Relaxed structures from a DFT study of gaseous Au(PH3); name: (phosphine)gold

They can include metastable forms and fragments. An ion may have rearranged or come apart. Learned potentials proposed many of the starting structures.

The neutral form of Au(PH3) (1 Au, 3 H and 1 P atoms, doublet), relaxed in ωB97X-D3(BJ):
5
pbc="F F F"
Au -1.418 -1.79 -0.08
P 0.034 0.042 0.002
H 0.662 0.477 -1.18
H 1.177 -0.018 0.822
H -0.454 1.29 0.436

The cation of Au(PH3) (1 Au, 3 H and 1 P atoms, charge +1, singlet), relaxed in ωB97X-D3(BJ):
5
pbc="F F F"
Au -1.376 -1.627 -0.115
P 0.069 0.082 0.005
H 0.631 0.44 -1.225
H 1.167 -0.161 0.838
H -0.491 1.266 0.496

The anion of Au(PH3) (1 Au, 3 H and 1 P atoms, charge -1, singlet), relaxed in ωB97X-D3(BJ):
5
pbc="F F F"
Au -0.976 1.262 -2.086
P 0.432 -0.477 -0.001
H 0.861 -1.06 1.26
H 0.612 0.838 0.473
H -0.93 -0.563 0.353
